Relaxed structures from a DFT study of C on As's site at the As core of the 30° Shockley partial in GaAs (F-43m)

They can include metastable forms and reference structures, such as a clean host or a free molecule. Learned potentials proposed many of the starting structures, and made any amorphous part.

The defect in the dipole's cell (As287CGa288, charge -1), relaxed in r2SCAN:
576
Lattice="21.4436 -19.6645 0.9696 20.3312 19.6645 -0.8532 0 0 16.0337" pbc="T T T"
As 12.497 9.406 -0.36
Ga 28.722 10.235 -0.289
As 17.187 6.125 -0.184
As 24.149 6.123 -0.152
Ga 19.508 6.937 -0.152
Ga 26.455 6.942 -0.206
As 19.487 9.391 -0.164
As 26.427 9.394 -0.21
Ga 14.83 10.214 -0.234
Ga 21.804 10.207 -0.159
As 14.858 12.676 -0.206
Ga 24.119 13.48 -0.154
As 21.907 2.85 -0.072
Ga 17.243 3.673 -0.12
Ga 24.212 3.67 -0.098
As 21.808 12.66 -0.124
Ga 17.19 13.488 -0.133
As 24.135 15.928 -0.075
Ga 15.17 0.406 0.027
Ga 22.013 0.396 0.045
As 17.258 15.944 -0.048
Ga 19.591 16.777 -0.023
As 12.934 -0.48 0.117
Ga 26.859 -2.859 0.237
Ga 12.982 -2.924 0.301
As 29.295 -6.938 0.403
Ga 10.718 -6.266 0.447
As 10.742 -3.86 0.433
As 31.644 -3.584 0.395
Ga 31.624 -6.068 0.496
As 8.393 -6.998 0.595
Ga 6.092 -2.894 0.713
As 6.183 -0.432 0.771
Ga 34.002 -2.805 0.86
Ga 3.949 0.436 0.928
As 41.239 -0.424 1.092
Ga 38.948 0.411 1.157
As 4.243 2.877 1.199
As 34.167 -0.362 1.278
Ga 6.622 3.641 1.252
As 9.587 -0.614 1.438
As 6.651 6.112 1.365
Ga 34.49 3.753 1.504
As 34.525 6.196 1.534
Ga 8.985 6.925 1.561
Ga 11.33 10.251 1.618
As 11.426 2.803 1.679
As 32.191 2.998 1.674
As 13.688 6.127 1.722
Ga 29.907 7.003 1.671
As 29.89 9.442 1.692
Ga 13.731 3.668 1.801
Ga 27.676 3.681 1.849
As 27.62 6.138 1.789
Ga 16.013 6.942 1.806
As 16.001 9.401 1.785
As 22.962 9.39 1.841
Ga 18.326 10.213 1.838
Ga 25.272 10.209 1.803
As 25.269 12.659 1.832
As 18.421 2.853 1.909
As 25.378 2.856 1.91
Ga 20.734 3.667 1.919
As 20.675 6.121 1.861
Ga 22.988 6.937 1.852
As 18.343 12.67 1.874
Ga 20.664 13.488 1.891
As 23.211 -0.422 2.048
As 30.043 -0.406 1.955
Ga 11.73 0.369 2.031
Ga 25.513 0.402 2.009
As 20.715 15.944 1.976
Ga 23.034 16.775 1.955
As 16.243 -0.418 2.097
Ga 18.546 0.402 2.063
As 18.737 -16.788 2.207
Ga 21.052 -15.961 2.173
As 21.038 -3.686 2.191
Ga 16.4 -2.868 2.217
Ga 23.351 -2.873 2.192
As 21.111 -13.505 2.251
Ga 16.499 -12.666 2.311
Ga 23.434 -12.691 2.26
As 16.5 -10.217 2.334
As 23.453 -10.232 2.29
Ga 18.81 -9.405 2.291
Ga 25.779 -9.422 2.334
As 18.787 -6.953 2.275
As 25.769 -6.962 2.308
Ga 21.099 -6.139 2.258
As 14.115 -3.709 2.314
As 28.051 -3.679 2.285
Ga 9.56 -2.946 2.346
Ga 30.373 -2.82 2.321
Ga 14.153 -6.156 2.354
Ga 28.093 -6.136 2.379
Ga 32.172 0.657 2.376
As 30.45 -10.261 2.487
Ga 11.87 -9.416 2.46
As 11.849 -6.971 2.479
As 32.795 -6.935 2.536
Ga 7.24 -6.181 2.612
Ga 7.544 0.379 2.641
As 7.263 -3.741 2.657
Ga 35.137 -6.15 2.756
As 35.194 -3.691 2.842
Ga 37.552 -2.888 2.935
As 2.87 -0.425 2.949
Ga 0.581 0.416 3.024
As 37.797 -0.434 3.143
Ga 35.513 0.371 3.243
As 7.818 2.793 3.258
As 35.619 2.862 3.459
Ga 10.178 3.575 3.608
As 10.168 6.065 3.597
Ga 33.376 7.002 3.558
Ga 31.083 3.851 3.689
As 31.049 6.266 3.678
Ga 12.493 6.928 3.7
As 12.496 9.405 3.651
Ga 28.736 10.232 3.717
As 14.919 2.852 3.847
As 28.839 2.863 3.841
As 17.186 6.123 3.827
Ga 26.462 6.951 3.799
As 19.49 9.393 3.844
As 26.431 9.402 3.796
Ga 14.827 10.22 3.777
Ga 21.808 10.211 3.85
As 14.849 12.684 3.806
As 21.91 2.851 3.933
Ga 17.243 3.666 3.896
Ga 24.213 3.67 3.908
As 24.156 6.124 3.854
Ga 19.508 6.936 3.859
As 21.821 12.668 3.883
Ga 17.182 13.489 3.881
Ga 24.136 13.491 3.854
As 24.192 15.949 3.926
Ga 22.046 0.4 4.041
Ga 28.91 0.382 3.98
As 17.239 15.946 3.973
Ga 19.569 16.775 3.993
As 19.749 -0.419 4.059
As 26.623 -0.422 4.058
Ga 15.019 0.404 4.073
As 22.198 -16.786 4.169
Ga 17.583 -15.962 4.229
Ga 24.531 -15.962 4.178
As 17.572 -3.689 4.219
As 24.528 -3.694 4.221
Ga 19.872 -2.87 4.186
As 12.688 -0.437 4.18
As 17.641 -13.503 4.298
As 24.593 -13.505 4.267
Ga 19.953 -12.684 4.264
Ga 26.93 -12.703 4.326
As 19.965 -10.227 4.293
As 26.957 -10.236 4.35
Ga 22.283 -9.414 4.29
As 15.323 -6.963 4.343
As 22.264 -6.958 4.273
Ga 17.626 -6.14 4.28
Ga 24.586 -6.149 4.296
Ga 12.926 -2.882 4.297
Ga 26.846 -2.867 4.254
As 13.043 -10.227 4.432
Ga 15.348 -9.409 4.352
As 29.3 -6.934 4.411
As 31.662 -3.582 4.4
Ga 29.288 -9.409 4.463
Ga 10.661 -6.11 4.472
Ga 31.631 -6.066 4.502
As 10.612 -3.626 4.469
As 8.382 -6.986 4.601
Ga 6.184 -2.895 4.71
As 6.463 -0.436 4.768
Ga 34.045 -2.843 4.854
Ga 4.129 0.405 4.916
Ga 32.259 0.652 4.861
As 41.172 -0.424 5.118
Ga 38.882 0.414 5.197
As 4.264 2.864 5.198
As 34.385 -0.428 5.274
Ga 6.615 3.66 5.253
As 6.656 6.126 5.364
Ga 34.511 3.762 5.485
As 34.531 6.205 5.545
As 32.229 2.979 5.638
Ga 8.993 6.923 5.561
Ga 11.33 10.255 5.627
As 11.386 2.784 5.723
As 13.676 6.112 5.737
Ga 29.901 7.011 5.709
As 29.887 9.447 5.713
Ga 13.719 3.646 5.821
Ga 27.666 3.685 5.828
As 27.614 6.141 5.798
Ga 16.006 6.934 5.815
As 15.998 9.394 5.791
Ga 18.325 10.208 5.845
Ga 25.269 10.2 5.813
As 25.259 12.648 5.848
As 30.243 -0.349 5.948
As 18.43 2.855 5.918
As 25.37 2.855 5.92
Ga 20.74 3.667 5.928
As 20.678 6.121 5.869
Ga 22.99 6.934 5.858
As 22.96 9.386 5.85
As 18.346 12.665 5.878
Ga 20.667 13.487 5.895
Ga 23.045 16.78 5.947
Ga 18.572 0.403 6.038
Ga 25.472 0.401 6.047
As 20.726 15.943 5.972
As 16.278 -0.42 6.053
As 23.18 -0.425 6.076
As 18.724 -16.786 6.218
Ga 21.043 -15.959 6.184
As 21.034 -3.688 6.208
Ga 16.398 -2.871 6.209
Ga 23.345 -2.876 6.206
As 21.107 -13.503 6.259
Ga 16.505 -12.663 6.319
Ga 23.429 -12.683 6.27
As 23.454 -10.225 6.298
Ga 18.811 -9.403 6.304
Ga 25.782 -9.415 6.342
As 18.782 -6.951 6.291
As 25.778 -6.954 6.315
Ga 14.153 -6.154 6.346
Ga 21.095 -6.141 6.271
As 14.107 -3.704 6.285
As 28.075 -3.66 6.29
Ga 30.402 -2.783 6.319
Ga 11.622 0.38 6.277
As 16.501 -10.214 6.351
Ga 11.871 -9.426 6.437
As 11.853 -6.984 6.428
Ga 28.106 -6.123 6.386
As 30.454 -10.263 6.492
As 32.792 -6.932 6.548
Ga 7.23 -6.208 6.632
Ga 9.527 -3.004 6.62
As 7.228 -3.771 6.71
Ga 35.133 -6.146 6.777
As 35.18 -3.686 6.879
As 2.894 -0.418 6.899
Ga 7.357 0.427 6.924
Ga 37.534 -2.876 6.958
Ga 0.602 0.416 6.983
As 37.722 -0.416 7.201
As 9.518 -0.616 7.252
Ga 35.423 0.447 7.333
As 7.765 2.846 7.289
As 35.605 2.906 7.478
Ga 10.154 3.593 7.648
As 10.156 6.076 7.611
Ga 33.367 7.012 7.569
Ga 31.085 3.734 7.675
As 31.068 6.188 7.678
Ga 12.488 6.93 7.712
As 12.495 9.406 7.659
Ga 28.722 10.23 7.73
As 28.812 2.888 7.839
As 17.191 6.131 7.835
Ga 26.454 6.938 7.812
As 26.425 9.389 7.807
Ga 14.83 10.215 7.785
As 14.859 12.677 7.812
Ga 28.997 0.442 7.912
As 14.94 2.849 7.859
As 21.904 2.849 7.947
Ga 17.25 3.678 7.902
Ga 24.21 3.668 7.92
As 24.147 6.121 7.866
Ga 19.511 6.939 7.867
As 19.488 9.393 7.854
Ga 21.805 10.207 7.859
As 21.808 12.662 7.894
Ga 17.192 13.489 7.885
Ga 24.119 13.479 7.866
As 24.145 15.931 7.94
As 26.695 -0.41 8.032
As 17.261 15.945 7.971
Ga 19.596 16.778 7.998
As 19.7 -0.416 8.086
Ga 15.202 0.407 8.076
Ga 22.007 0.395 8.064
As 22.203 -16.787 8.169
Ga 17.587 -15.959 8.246
Ga 24.534 -15.963 8.178
As 17.547 -3.681 8.232
As 24.539 -3.689 8.227
Ga 19.853 -2.868 8.197
As 12.958 -0.454 8.176
As 17.642 -13.501 8.31
As 24.595 -13.506 8.267
Ga 19.955 -12.685 8.275
Ga 26.931 -12.705 8.334
As 19.971 -10.228 8.301
Ga 22.288 -9.413 8.301
As 22.272 -6.957 8.28
Ga 17.609 -6.135 8.292
Ga 24.593 -6.146 8.304
Ga 12.983 -2.914 8.311
Ga 26.858 -2.859 8.254
As 26.956 -10.238 8.358
Ga 15.332 -9.401 8.362
As 15.301 -6.95 8.357
As 29.296 -6.939 8.42
As 31.645 -3.585 8.412
As 13.018 -10.199 8.451
Ga 29.288 -9.416 8.471
Ga 10.731 -6.293 8.49
Ga 31.625 -6.068 8.513
As 10.753 -3.887 8.499
As 8.393 -7.003 8.612
Ga 6.11 -2.902 8.736
Ga 34.003 -2.806 8.877
As 6.153 -0.43 8.863
Ga 3.917 0.434 8.978
As 41.252 -0.424 9.118
Ga 38.957 0.41 9.178
As 4.228 2.878 9.218
As 34.167 -0.362 9.293
Ga 6.59 3.676 9.287
As 6.642 6.135 9.389
Ga 34.491 3.753 9.52
As 34.525 6.197 9.55
Ga 8.987 6.918 9.583
Ga 11.329 10.249 9.638
As 11.418 2.793 9.721
As 32.191 2.998 9.69
As 13.684 6.125 9.742
Ga 29.907 7.006 9.69
As 29.889 9.446 9.714
As 9.585 -0.624 9.77
Ga 13.726 3.665 9.822
As 27.621 6.139 9.808
Ga 16.01 6.941 9.824
As 16 9.399 9.803
Ga 25.271 10.205 9.821
As 18.419 2.853 9.933
As 25.379 2.856 9.927
Ga 20.733 3.666 9.94
Ga 27.676 3.682 9.867
As 20.674 6.12 9.88
Ga 22.987 6.935 9.871
As 22.96 9.388 9.86
Ga 18.325 10.212 9.856
As 18.345 12.669 9.892
As 25.266 12.655 9.851
Ga 20.667 13.489 9.911
As 30.042 -0.407 9.97
Ga 25.513 0.402 10.025
As 20.723 15.945 9.994
Ga 23.045 16.777 9.978
As 23.211 -0.422 10.063
Ga 11.767 0.375 10.14
Ga 18.543 0.403 10.096
As 18.74 -16.79 10.225
Ga 21.055 -15.963 10.193
As 21.037 -3.687 10.207
Ga 16.39 -2.863 10.239
Ga 23.35 -2.874 10.209
As 16.238 -0.413 10.155
As 21.114 -13.506 10.268
Ga 16.5 -12.666 10.328
Ga 23.437 -12.693 10.281
As 23.454 -10.234 10.308
Ga 18.81 -9.405 10.307
As 18.786 -6.952 10.29
As 25.77 -6.966 10.326
Ga 21.098 -6.14 10.274
As 14.098 -3.692 10.341
As 28.051 -3.68 10.302
Ga 30.373 -2.82 10.338
As 16.5 -10.216 10.351
Ga 25.781 -9.426 10.355
Ga 14.142 -6.142 10.376
Ga 28.094 -6.137 10.396
Ga 32.172 0.657 10.391
As 30.451 -10.266 10.505
Ga 11.867 -9.407 10.494
As 11.842 -6.96 10.537
Ga 9.573 -3.001 10.451
As 32.795 -6.937 10.554
Ga 7.237 -6.193 10.631
As 7.261 -3.756 10.685
Ga 35.137 -6.151 10.775
Ga 7.505 0.391 10.763
As 35.194 -3.692 10.859
Ga 37.552 -2.889 10.953
As 2.882 -0.426 11.009
Ga 0.588 0.414 11.06
As 37.797 -0.435 11.159
Ga 35.513 0.37 11.257
As 7.796 2.81 11.274
As 35.62 2.861 11.474
As 10.161 6.051 11.62
Ga 33.378 6.998 11.576
Ga 10.165 3.553 11.664
Ga 31.083 3.851 11.705
As 31.049 6.266 11.696
Ga 12.484 6.917 11.724
As 12.493 9.396 11.67
Ga 28.738 10.244 11.739
As 17.18 6.117 11.845
Ga 26.463 6.956 11.818
As 26.434 9.408 11.815
Ga 14.823 10.214 11.796
As 14.847 12.679 11.824
As 14.901 2.841 11.871
As 28.84 2.863 11.858
Ga 17.229 3.66 11.917
Ga 24.215 3.672 11.926
As 24.158 6.127 11.871
Ga 19.503 6.934 11.877
As 19.489 9.39 11.862
Ga 21.807 10.211 11.869
As 21.825 12.668 11.902
Ga 17.18 13.486 11.899
Ga 24.141 13.494 11.876
As 24.204 15.949 11.947
Ga 28.911 0.382 11.995
As 21.912 2.852 11.951
As 17.238 15.943 11.99
Ga 19.569 16.773 12.01
As 19.757 -0.42 12.08
As 26.624 -0.422 12.073
Ga 14.968 0.394 12.134
Ga 22.051 0.4 12.059
As 22.2 -16.787 12.192
Ga 17.584 -15.963 12.246
Ga 24.534 -15.965 12.208
As 17.569 -3.689 12.235
As 24.529 -3.695 12.237
Ga 19.87 -2.872 12.203
As 17.642 -13.503 12.314
As 24.594 -13.508 12.29
Ga 19.954 -12.685 12.28
As 19.966 -10.228 12.308
Ga 22.284 -9.415 12.307
As 22.265 -6.959 12.288
Ga 17.626 -6.14 12.296
Ga 24.586 -6.15 12.313
Ga 26.846 -2.867 12.27
Ga 12.897 -2.846 12.32
As 12.619 -0.41 12.329
Ga 26.932 -12.709 12.364
As 26.957 -10.24 12.375
Ga 15.348 -9.405 12.368
As 15.322 -6.959 12.358
As 29.299 -6.936 12.427
As 31.661 -3.583 12.417
As 13.047 -10.231 12.453
Ga 29.287 -9.411 12.48
Ga 10.649 -6.054 12.534
Ga 31.63 -6.067 12.518
As 8.385 -6.972 12.626
As 10.585 -3.563 12.604
Ga 6.2 -2.893 12.746
Ga 34.043 -2.843 12.87
As 6.526 -0.449 12.875
Ga 32.258 0.652 12.876
Ga 4.179 0.399 12.979
As 41.162 -0.426 13.139
Ga 38.875 0.415 13.215
As 4.276 2.861 13.225
As 34.384 -0.428 13.289
Ga 6.638 3.622 13.312
As 6.662 6.1 13.398
Ga 34.512 3.758 13.5
As 34.534 6.199 13.559
Ga 8.991 6.924 13.58
Ga 11.329 10.254 13.643
As 32.229 2.978 13.654
Ga 29.901 7.012 13.726
As 29.888 9.449 13.73
As 11.317 2.666 13.765
Ga 13.655 3.58 13.84
Ga 27.667 3.686 13.845
As 13.651 6.067 13.754
As 27.615 6.142 13.815
Ga 15.984 6.909 13.831
As 15.988 9.376 13.808
Ga 25.28 10.222 13.83
As 18.43 2.854 13.933
As 25.372 2.856 13.936
Ga 20.741 3.67 13.944
As 20.681 6.124 13.885
Ga 22.994 6.942 13.874
As 22.969 9.397 13.867
Ga 18.316 10.197 13.862
As 18.342 12.657 13.895
As 25.284 12.676 13.867
Ga 20.664 13.482 13.912
As 30.243 -0.35 13.964
As 20.723 15.939 13.988
Ga 23.043 16.776 13.963
As 16.286 -0.426 14.069
As 23.186 -0.425 14.092
Ga 18.576 0.404 14.054
Ga 25.477 0.401 14.064
As 18.723 -16.786 14.236
Ga 21.043 -15.959 14.204
As 21.035 -3.689 14.222
Ga 16.392 -2.877 14.227
Ga 23.347 -2.876 14.221
As 21.107 -13.502 14.278
Ga 16.505 -12.664 14.334
Ga 23.429 -12.683 14.29
As 23.453 -10.226 14.316
Ga 18.812 -9.404 14.319
As 18.785 -6.952 14.305
As 25.777 -6.954 14.333
Ga 21.097 -6.142 14.287
As 14.101 -3.701 14.296
As 28.075 -3.66 14.306
Ga 30.401 -2.783 14.336
As 16.503 -10.215 14.364
Ga 25.782 -9.415 14.363
As 11.859 -6.987 14.446
Ga 14.156 -6.146 14.362
Ga 28.105 -6.123 14.403
As 30.452 -10.262 14.509
Ga 11.872 -9.427 14.454
Ga 11.22 0.207 14.5
As 32.791 -6.933 14.564
Ga 7.259 -6.15 14.656
As 7.283 -3.705 14.749
Ga 35.131 -6.147 14.794
Ga 9.506 -2.626 14.771
As 35.178 -3.687 14.895
As 2.884 -0.423 14.915
Ga 37.531 -2.877 14.974
Ga 7.743 0.241 14.995
Ga 0.597 0.419 14.998
As 37.714 -0.416 15.216
Ga 35.417 0.447 15.349
As 7.816 2.754 15.318
C 9.515 -0.652 15.361
As 35.603 2.906 15.496
Ga 10.141 3.62 15.647
As 10.161 6.093 15.627
Ga 33.37 7.005 15.583
Ga 31.085 3.732 15.691
As 31.069 6.185 15.693
Ga 12.49 6.932 15.725
Ga 28.998 0.442 15.929
As 14.93 2.844 15.868
As 28.812 2.887 15.856
As 19.71 -0.418 16.097
As 26.697 -0.41 16.05
As 22.205 -16.786 16.187
Ga 24.54 -15.966 16.198
As 17.553 -3.686 16.244
As 24.539 -3.687 16.243
Ga 19.857 -2.869 16.211
Ga 17.584 -15.958 16.262
As 17.641 -13.5 16.326
As 24.596 -13.508 16.285
Ga 19.953 -12.683 16.292
As 19.97 -10.227 16.318
Ga 22.287 -9.412 16.317
As 22.271 -6.956 16.297
Ga 17.614 -6.138 16.307
Ga 24.592 -6.143 16.32
Ga 26.935 -12.712 16.354
As 26.957 -10.243 16.377
Ga 15.335 -9.405 16.376
As 15.308 -6.955 16.367
As 13.024 -10.209 16.46
Ga 29.286 -9.414 16.486
